Relaxed point defects in Hg6Si2O7 (C2/m)

Each is one defect in a periodic cell, named by the atoms that it adds and removes. Nearby atoms may have rearranged, and its site needn't be the most stable one. Unless it was free, the lattice is the bulk crystal's, which may come from another functional.

O in place of one Hg atom (Hg23O29Si8, charge -1, atomic moments summing to 0.8 μB), loosely relaxed in r2SCAN+rVV10:
60
Lattice="-2.2013 7.523 5.5734 -2.2013 -7.523 5.5734 9.6089 0 5.6613" pbc="T T T"
Hg 0.075 -1.935 3.288
Hg 0.077 1.936 3.29
O 2 -2.611 4.016
O 2.003 2.584 4.036
O 0.171 0 4.616
Si 2.231 -3.897 4.961
Si 2.236 3.893 4.951
Si 8.063 -0.004 5.095
O 9.539 0.001 5.748
Hg -0.897 -3.818 5.828
Hg -0.894 3.832 5.823
Si -0.678 0.012 5.978
O 1.208 -3.87 6.248
Hg 4.879 -0.008 6.225
O 1.207 3.908 6.232
O 6.961 0.004 6.311
O 2.912 -0.018 6.672
O -0.42 -1.337 6.876
O -0.421 1.374 6.86
O -0.512 -6.167 7.041
O 5.374 -2.48 7.105
O 5.375 2.486 7.111
O -0.516 6.195 7.074
Hg 1.524 -1.781 7.679
Hg 1.515 1.8 7.686
Hg 1.38 -5.758 8.023
Hg 7.325 -2.063 7.984
Hg 7.323 2.07 7.994
Hg 1.382 5.769 8.036
Hg -2.042 -1.934 8.687
Hg -2.052 1.929 8.712
Hg 3.772 -5.767 8.913
Hg 3.775 -1.869 8.918
Hg 3.761 1.864 8.909
Hg 3.774 5.756 8.923
O -0.122 -2.266 9.633
O -0.144 2.242 9.679
O 5.717 -6.187 9.756
O 5.708 -1.357 9.8
O 5.699 1.335 9.771
O 5.72 6.166 9.773
O -1.929 -0.017 10.441
O 4.1 -3.759 10.527
O 4.101 3.748 10.533
Si 5.868 0 10.689
Hg 0.193 -0.012 10.89
Hg 6.213 -3.772 10.951
Hg 6.213 3.773 10.953
O 1.54 -3.666 11.116
O 1.539 3.666 11.117
O 7.317 0.012 11.389
Hg 2.67 -0.004 11.477
Si -2.931 0.003 11.735
Si 3.016 -3.706 11.763
Si 3.015 3.706 11.765
O 4.775 0.009 11.918
O 3.208 -2.361 12.661
O 3.203 2.369 12.674
Hg 5.154 -1.93 13.525
Hg 5.152 1.934 13.533

O in place of one Si atom (Hg24O29Si7, charge +2), loosely relaxed in r2SCAN+rVV10:
60
Lattice="-2.2013 7.523 5.5734 -2.2013 -7.523 5.5734 9.6089 0 5.6613" pbc="T T T"
O 1.309 0.107 0.888
Hg 0.067 -1.859 3.526
Hg 0.008 1.942 3.521
O 2.014 2.296 4.233
O 2.046 -2.226 4.33
Si 2.193 -3.635 5.144
O 0.478 -0.043 5.122
Si 2.145 3.71 5.061
O -2.122 0.007 5.422
Hg 2.693 -0.01 5.441
O 3.647 3.713 5.686
Hg 5.314 -0.015 5.841
Hg -1.117 3.665 5.802
Hg -1.074 -3.73 5.934
O 3.612 -3.656 5.906
Si -0.723 0.023 6.228
O 1.03 -3.785 6.315
O 7.666 -0.046 6.298
O 1.01 3.758 6.261
O 5.553 -2.268 6.952
O 5.49 2.317 6.98
O -0.803 6.371 6.985
O -0.598 1.395 7.092
O -0.702 -1.307 7.207
O -0.639 -6.467 7.373
Hg 1.193 5.769 7.754
Hg 7.434 -1.946 7.948
Hg 1.393 1.812 7.851
Hg 1.444 -5.657 8.021
Hg 1.342 -1.852 8.043
Hg 7.374 2.001 7.957
Hg 3.889 -5.848 8.798
Hg 3.798 -1.772 8.795
Hg 3.768 1.643 8.751
Hg 3.488 5.529 8.76
Hg -2.047 2.214 8.919
Hg -1.954 -1.203 9.117
O 5.809 -6.457 9.504
O -0.26 -2.545 9.654
O 5.663 1.258 9.69
O -0.066 2.64 9.674
O 5.693 -1.43 9.793
O 5.26 5.919 9.776
O 3.991 -3.885 10.327
O 3.861 3.608 10.424
Si 6.059 7.226 10.363
O -1.62 0.459 10.533
Si 5.938 -0.046 10.631
Hg 5.994 3.675 10.848
Hg 6.066 -3.763 10.911
Hg 0.395 0.308 11.059
Hg 2.884 0.075 11.564
Si 3.015 -3.865 11.653
Si 2.993 3.83 11.794
O 4.999 0.003 11.989
O 3.306 -2.509 12.517
O 3.252 2.589 12.815
Hg 5.2 2.109 13.618
Hg 4.881 -1.796 13.702
O 5.423 -0.8 15.558

O in place of one Si atom (Hg24O29Si7, charge -2), loosely relaxed in r2SCAN+rVV10:
60
Lattice="-2.2013 7.523 5.5734 -2.2013 -7.523 5.5734 9.6089 0 5.6613" pbc="T T T"
Hg 0.263 1.748 3.11
Hg 0.029 -2.102 3.409
O 2.106 -2.37 3.955
O 2.04 2.11 4.481
Si 2.235 -3.672 4.945
O 0.415 -0.173 4.912
Si 8.091 0.064 5.11
Si 2.18 3.594 5.101
Hg 2.533 -0.1 5.362
O -2.135 -0.004 5.423
O 3.733 -3.682 5.573
Hg -1.03 3.473 5.822
O 3.639 3.763 5.799
O -1.577 6.319 5.84
Hg -0.983 -3.908 5.962
Hg 5.022 -0.002 5.965
Si -0.676 -0.035 6.122
O 1.2 -3.523 6.192
O 1.063 3.849 6.294
O 7.143 0.019 6.444
O -0.507 1.362 6.943
O -0.386 -5.775 7.09
O 5.402 -2.323 7.061
O -0.585 -1.32 7.103
O -0.963 6.344 7.091
O 5.457 2.449 7.165
Hg 1.233 6.068 7.537
Hg 1.497 -5.624 7.874
Hg 1.351 -1.801 7.929
Hg 7.304 -2.029 8.037
Hg 1.34 1.865 7.963
Hg 7.381 1.975 8.116
Hg 3.6 5.878 8.73
Hg 3.747 1.818 8.833
Hg 3.835 -5.663 8.889
Hg -2.115 -2.025 8.934
Hg 3.695 -1.737 8.928
Hg -2.261 1.468 9.215
O -0.162 -2.822 9.508
O -0.199 2.477 9.705
O 5.596 6.295 9.748
O 5.63 -1.335 9.811
O 5.628 1.338 9.802
O 5.729 -6.061 9.872
O -1.4 -0.232 10.167
O 4.019 3.931 10.382
O 3.982 -3.691 10.55
Si 5.912 0.007 10.696
Hg 0.521 0.035 10.76
Hg 6.118 3.835 10.865
Hg 6.143 -3.653 11
O -4.299 0.157 11.048
Hg 2.916 0.127 11.6
Si 3.037 3.874 11.699
Si 2.983 -3.737 11.845
O 5.019 0.018 12.066
O 3.343 2.551 12.601
O 3.171 -2.393 12.749
Hg 5.239 2.167 13.598
Hg 5.105 -2.035 13.668

O in place of one Si atom (Hg24O29Si7, charge -4), loosely relaxed in r2SCAN+rVV10:
60
Lattice="-2.2013 7.523 5.5734 -2.2013 -7.523 5.5734 9.6089 0 5.6613" pbc="T T T"
Hg 0.161 -1.595 1.982
Hg 0.234 1.728 3.199
O 2.27 -2.234 3.903
O 2.162 1.887 4.329
Si 2.277 -3.585 4.776
O 0.27 -0.28 4.775
Si 2.173 3.333 5.081
Si 8.03 0.045 5.286
Hg 2.348 -0.353 5.373
O 3.686 3.71 5.595
Hg -0.912 -3.552 5.718
O 9.472 0.043 5.932
Hg -0.938 3.306 5.933
O 1.227 -3.461 6.019
Si -0.751 -0.217 6.044
Hg 4.811 -0.035 6.071
O 1.236 3.315 6.41
O 6.892 0.146 6.491
O -0.239 5.644 6.453
O -0.508 1.136 6.921
O -0.308 -5.569 7.034
O -0.687 -1.528 6.969
O 5.24 -2.418 7.158
O 5.389 2.533 7.246
Hg 1.497 5.629 7.603
Hg 1.596 -4.898 7.922
Hg 1.33 1.509 8.047
Hg 7.384 2.026 8.046
Hg 7.257 -1.901 8.254
Hg 0.892 -1.585 8.588
Hg 3.487 -1.876 8.796
Hg 3.72 1.744 8.936
Hg 3.786 -5.687 8.984
Hg 3.687 5.845 8.959
Hg -2.147 1.524 9.09
O -0.203 2.651 9.42
O -0.75 -0.23 9.514
O -0.539 -3.114 9.571
Hg -2.497 -1.589 9.676
O 5.496 -1.288 9.682
O 5.666 1.377 9.818
O 5.654 -6.177 9.855
O 5.536 6.214 9.974
O 4.054 3.822 10.546
O 4.03 -3.728 10.589
Si 5.823 -0.016 10.65
Hg 6.165 -3.741 10.949
Hg 6.175 3.715 10.988
O 7.372 -0.108 11.06
O 1.524 3.663 11.09
Hg 0.189 0.472 11.43
Hg 2.73 0.034 11.64
O -1.951 1.08 11.574
Si 2.966 -3.718 11.832
Si 2.981 3.785 11.785
O 4.893 -0.035 11.984
O 3.132 -2.341 12.677
O 3.256 2.474 12.714
Hg 5.168 2.035 13.641
Hg 5.075 -2.015 13.736

O in place of one Si atom (Hg24O29Si7, charge -6), loosely relaxed in r2SCAN+rVV10:
60
Lattice="-2.2013 7.523 5.5734 -2.2013 -7.523 5.5734 9.6089 0 5.6613" pbc="T T T"
Hg 0.117 1.899 3.309
Hg 0.022 -2.009 3.481
O 2.077 -2.362 4.033
O 2.011 2.169 4.586
O 0.358 -0.042 4.9
Si 2.189 -3.641 5.039
Si 8.276 -0.09 5.045
Si 2.21 3.656 5.192
Hg 2.506 -0.052 5.372
Hg -0.923 3.563 5.472
O -1.071 6.783 5.639
O -2.089 -7.195 5.687
Hg 5.054 -0.155 5.718
Hg -1.085 -4.158 5.889
O 3.542 -3.476 5.895
Si -0.71 -0.009 6.131
O 1.043 -3.596 6.187
O 7.178 -0.084 6.268
O 1.269 3.916 6.486
O -1.232 5.91 6.747
O -0.588 -1.395 6.948
O -0.533 1.35 6.993
O 5.378 2.249 6.977
O 5.364 -2.268 7.139
O -0.538 -5.717 7.309
Hg 1.086 6.342 7.575
Hg 1.294 -1.843 7.905
Hg 1.357 1.883 7.91
Hg 1.412 -5.667 8.001
Hg 7.327 -1.922 8.043
Hg 7.335 1.841 7.951
Hg 3.705 5.928 8.838
Hg 3.828 -5.841 8.852
Hg -2.083 -1.948 8.878
Hg 3.636 -1.688 8.926
Hg 3.703 1.84 8.948
Hg -2.095 1.74 9.089
O 5.815 -6.35 9.631
O -0.153 -2.779 9.583
O -1.119 -0.119 9.564
O 5.625 1.383 9.837
O -0.005 2.493 9.808
O 5.527 -1.278 9.908
O 6.129 6.006 9.901
O 4.004 -3.793 10.432
O 3.745 3.866 10.418
Hg 6.142 -3.659 10.788
Si 5.854 0.072 10.764
Hg 0.431 -0.088 10.9
O 7.421 0.02 11.131
O 1.547 -3.719 11.225
Hg 6.032 3.91 11.3
Si 3.041 -3.87 11.752
Si 2.904 3.909 11.8
Hg 2.826 0.026 11.866
O 5.005 0.105 12.15
O 3.273 -2.596 12.727
O 3.129 2.585 12.71
Hg 5.208 -2.246 13.553
Hg 5.248 2.312 13.557

O in place of one Si atom (Hg24O29Si7, charge +1, atomic moments summing to 0.9 μB), loosely relaxed in r2SCAN+rVV10:
60
Lattice="-2.2013 7.523 5.5734 -2.2013 -7.523 5.5734 9.6089 0 5.6613" pbc="T T T"
O 1.157 0.14 0.909
Hg 0.053 -1.875 3.55
Hg 0.04 1.946 3.549
O 2.038 -2.221 4.331
O 2.058 2.276 4.255
Si 2.194 -3.638 5.13
O 0.516 -0.009 5.101
Si 2.179 3.701 5.058
O -2.085 0.022 5.386
Hg 2.723 -0.012 5.446
O 3.664 3.732 5.733
Hg -1.113 3.664 5.811
Hg -1.07 -3.747 5.897
O 3.617 -3.652 5.893
Hg 5.309 -0.008 5.894
Si -0.689 0.02 6.201
O 1.022 3.775 6.24
O 1.036 -3.799 6.311
O 7.602 -0.02 6.335
O 5.551 -2.308 7.001
O 5.504 2.369 7.047
O -0.868 6.413 7.014
O -0.661 -1.352 7.117
O -0.586 1.362 7.11
O -0.708 -6.393 7.336
Hg 1.16 5.867 7.669
Hg 1.409 -5.772 7.929
Hg 1.399 1.829 7.878
Hg 7.421 -1.962 7.993
Hg 1.368 -1.9 8.005
Hg 7.387 2.022 8.013
Hg 3.825 -5.864 8.747
Hg 3.799 -1.775 8.818
Hg 3.775 1.665 8.769
Hg 3.415 5.598 8.769
Hg -1.9 -1.196 9.026
Hg -2.067 2.093 8.975
O 5.746 -6.421 9.537
O -0.206 -2.588 9.612
O 5.668 1.256 9.703
O -0.075 2.652 9.659
O 5.684 -1.428 9.832
O 5.186 5.963 9.802
O 3.982 -3.92 10.337
O 3.863 3.638 10.418
Si 5.996 7.259 10.397
O -1.531 0.329 10.466
Si 5.957 -0.04 10.65
Hg 6.064 -3.824 10.882
Hg 0.482 0.245 10.94
Hg 5.986 3.706 10.862
Hg 2.943 0.073 11.546
Si 3.039 -3.843 11.681
Si 2.996 3.816 11.796
O 5.059 0.027 12.028
O 3.37 -2.46 12.487
O 3.257 2.543 12.773
Hg 5.19 2.107 13.643
Hg 4.865 -1.76 13.762
O 5.359 -0.771 15.601

O in place of one Si atom (Hg24O29Si7, charge -1, atomic moments summing to 0.9 μB), loosely relaxed in r2SCAN+rVV10:
60
Lattice="-2.2013 7.523 5.5734 -2.2013 -7.523 5.5734 9.6089 0 5.6613" pbc="T T T"
O 1.286 -0.844 1.58
Hg 0.212 1.823 3.174
Hg 0.01 -2.105 3.371
O 2.072 -2.418 3.892
O 1.98 2.146 4.507
Si 2.239 -3.702 4.913
O 0.38 -0.175 4.859
Si 8.071 0.058 5.135
Si 2.182 3.633 5.103
Hg 2.486 -0.075 5.356
O -2.14 -7.251 5.585
Hg -1 3.506 5.798
O 3.648 3.763 5.787
Hg -0.955 -3.874 5.911
O -1.393 6.582 5.919
Hg 4.976 -0.007 5.969
Si -0.68 -0.034 6.101
O 1.202 -3.535 6.156
O 1.068 3.92 6.304
O 7.103 0.001 6.447
O -0.482 1.368 6.913
O -0.453 -5.763 7.095
O 5.395 -2.349 7.066
O -0.553 -1.323 7.073
O 5.443 2.41 7.145
Hg 1.397 5.845 7.721
Hg 1.436 -5.642 7.87
Hg 1.376 -1.799 7.917
Hg 1.362 1.8 7.947
Hg 7.286 -2.024 8.029
Hg 7.369 1.984 8.1
Hg 3.763 5.842 8.834
Hg 3.793 -5.682 8.891
Hg -2.092 -2.016 8.867
Hg 3.717 -1.75 8.931
Hg 3.755 1.788 8.854
Hg -2.221 1.557 9.096
O -0.149 -2.79 9.504
O -0.182 2.435 9.694
O 5.653 -1.341 9.796
O 5.639 1.344 9.813
O 5.717 6.24 9.818
O 5.696 -6.103 9.858
O -1.494 -0.202 10.09
O 4.048 3.887 10.413
O 4.001 -3.711 10.555
Si 5.892 -0.001 10.699
Hg 0.419 -0.024 10.775
Hg 6.139 3.775 10.897
Hg 6.153 -3.691 10.991
O 7.442 -0.001 11.131
O 1.54 3.867 11.093
Hg 2.838 0.071 11.595
Si 3.027 3.847 11.704
Si 2.988 -3.761 11.843
O 4.95 -0.007 12.036
O 3.281 2.516 12.607
O 3.189 -2.429 12.766
Hg 5.146 -2.046 13.615
Hg 5.187 2.094 13.577

O in place of one Si atom (Hg24O29Si7, charge -3, atomic moments summing to 0.9 μB), loosely relaxed in r2SCAN+rVV10:
60
Lattice="-2.2013 7.523 5.5734 -2.2013 -7.523 5.5734 9.6089 0 5.6613" pbc="T T T"
Hg 0.2 -1.611 2.063
Hg 0.148 1.808 3.275
O 2.185 -2.318 3.904
O 2.136 1.941 4.22
O 0.28 -0.232 4.74
Si 2.253 -3.631 4.826
Si 2.175 3.375 5.014
Hg 2.366 -0.333 5.288
Si 8.031 0.005 5.352
O 3.682 3.709 5.563
Hg -0.956 -3.47 5.69
Hg -0.947 3.411 5.917
Si -0.733 -0.166 6.016
O 9.45 0.041 6.041
O 1.17 -3.524 6.062
Hg 4.787 -0.064 6.072
O 1.214 3.352 6.329
O 6.859 0.11 6.526
O -0.193 5.768 6.481
O -0.285 -5.729 6.938
O -0.66 -1.486 6.929
O -0.486 1.186 6.896
O 5.249 -2.399 7.202
O 5.366 2.519 7.22
Hg 1.53 5.648 7.647
Hg 1.667 -4.924 7.871
Hg 1.368 1.573 7.982
Hg 7.343 2.024 8.017
Hg 7.26 -1.904 8.27
Hg 0.939 -1.597 8.485
Hg 3.507 -1.831 8.84
Hg -2.1 1.523 8.872
Hg 3.773 -5.767 9.03
Hg 3.715 1.767 8.958
Hg 3.707 5.807 9
O -0.818 -0.218 9.433
O -0.516 -3.055 9.514
O -0.186 2.533 9.559
Hg -2.497 -1.627 9.665
O 5.5 -1.278 9.729
O 5.653 1.398 9.833
O 5.648 -6.228 9.902
O 5.556 6.17 10.034
O 4.024 -3.751 10.566
O 4.03 3.8 10.6
Si 5.831 0.01 10.67
Hg 6.143 -3.757 10.93
Hg 6.158 3.75 11.033
O 7.388 -0.059 11.051
Hg 0.324 0.344 11.16
O 1.492 3.703 11.171
O -2.017 0.93 11.605
Hg 2.793 0.064 11.74
Si 2.957 -3.725 11.811
Si 2.962 3.797 11.846
O 4.937 -0.007 12.033
O 3.149 -2.354 12.665
O 3.232 2.491 12.789
Hg 5.075 -2.033 13.744
Hg 5.144 2.072 13.706
